Relaxed structures from a DFT study of these cases:
- the reaction Hf(OiPr)4 → C12H27HfO4* + H* (by C-H scission; Hf(OiPr)4 = tetraisopropoxohafnium) on bare W(110)
- the reaction Hf(OiPr)4 → Hf(OiPr)3* + OiPr* (Hf(OiPr)4 = tetraisopropoxohafnium) on bare W(110)
- tetraisopropoxohafnium adsorbed on bare W(110)

They can include metastable forms and reference structures, such as a clean host or a free molecule. Learned potentials proposed many of the starting structures, and made any amorphous part.

A slab (C12H28HfO4W84), relaxed in r2SCAN+rVV10 with the first 42 atoms held:
129
Lattice="12.9382 0 0 -5.9863 11.47 0 0 0 30" pbc="T T F"
W 3.862 0.273 6
W 11.586 0.819 6
W 6.373 1.366 6
W 1.159 1.912 6
W 8.883 2.458 6
W 3.669 3.004 6
W -1.545 3.55 6
W 6.18 4.096 6
W 0.966 4.643 6
W 8.69 5.189 6
W 3.476 5.735 6
W -1.738 6.281 6
W 5.986 6.827 6
W 0.772 7.374 6
W 8.497 7.92 6
W 3.283 8.466 6
W -1.931 9.012 6
W 5.793 9.558 6
W 0.579 10.104 6
W -4.635 10.651 6
W 3.09 11.197 6
W 0 0 8.235
W 7.724 0.546 8.235
W 2.51 1.092 8.235
W 10.235 1.639 8.235
W 5.021 2.185 8.235
W -0.193 2.731 8.235
W 7.531 3.277 8.235
W 2.317 3.823 8.235
W 10.042 4.37 8.235
W 4.828 4.916 8.235
W -0.386 5.462 8.235
W 7.338 6.008 8.235
W 2.124 6.554 8.235
W -3.09 7.1 8.235
W 4.635 7.647 8.235
W -0.579 8.193 8.235
W 7.145 8.739 8.235
W 1.931 9.285 8.235
W -3.283 9.832 8.235
W 4.442 10.378 8.235
W -0.772 10.924 8.235
W 0.757 7.379 10.449
W 3.864 0.265 10.461
W 11.586 0.825 10.477
W 6.371 1.365 10.475
W 1.161 1.912 10.496
W 8.881 2.455 10.476
W 3.671 3.021 10.498
W -1.554 3.547 10.468
W 6.178 4.094 10.48
W 0.965 4.636 10.488
W 8.687 5.188 10.476
W 3.493 5.742 10.482
W -1.74 6.278 10.473
W 5.979 6.809 10.495
W 8.497 7.917 10.475
W 3.28 8.464 10.478
W -1.938 9.015 10.474
W 5.791 9.548 10.474
W 0.582 10.104 10.477
W -4.629 10.653 10.473
W 3.087 11.199 10.476
W 7.723 0.53 12.649
W 5.047 2.161 12.616
W 7.556 3.254 12.618
W 10.062 4.351 12.631
W -0.408 5.463 12.634
W 7.37 6.003 12.632
W 2.072 6.572 12.63
W -3.082 7.096 12.641
W -0.577 8.192 12.629
W 7.169 8.736 12.622
W 1.912 9.297 12.643
W -3.287 9.846 12.642
W 4.435 10.403 12.63
W -0.787 10.926 12.632
W 6.915 11.405 12.63
W 2.505 1.072 12.665
W 10.256 1.639 12.653
W -0.219 2.714 12.686
W 2.322 3.909 12.685
W 4.634 7.688 12.734
W 4.84 4.876 12.804
O 1.499 2.453 14.046
H 7.535 5.107 14.929
O 4.566 7.888 14.946
H 4.743 9.94 14.909
O 4.792 4.952 14.969
Hf 3.281 6.334 15.094
H 0.856 1.203 15.517
C 1.398 2.156 15.487
H 3.299 1.134 15.587
H 6.902 8.914 15.569
H -0.38 3.357 15.671
C 4.757 9.123 15.663
H 3.384 2.884 15.831
H 5.934 3.477 15.805
C 7.011 5.342 15.871
H 6.802 6.412 15.91
H 0.31 8.392 15.89
C 2.791 1.99 16.041
C 5.733 4.541 15.986
H 1.126 4.194 16.097
H 2.669 9.404 16.081
C 0.596 3.241 16.153
C 6.122 9.121 16.31
H -0.006 5.996 16.465
O 1.984 6.44 16.513
C 3.618 9.369 16.622
H 7.706 5.082 16.673
H 6.327 10.098 16.752
C 0.24 8.061 16.929
H 2.746 1.836 17.122
C 0.683 6.615 17.056
H 6.173 8.363 17.096
H 3.758 10.331 17.12
H 0.437 2.989 17.203
H -0.799 8.165 17.248
C 5.087 4.739 17.347
H 4.121 4.234 17.417
H 3.56 8.586 17.384
H 4.936 5.806 17.55
H 0.859 8.713 17.551
H 5.735 4.346 18.132
C 0.685 6.139 18.498
H 1.02 5.103 18.562
H -0.316 6.209 18.928
H 1.362 6.757 19.093
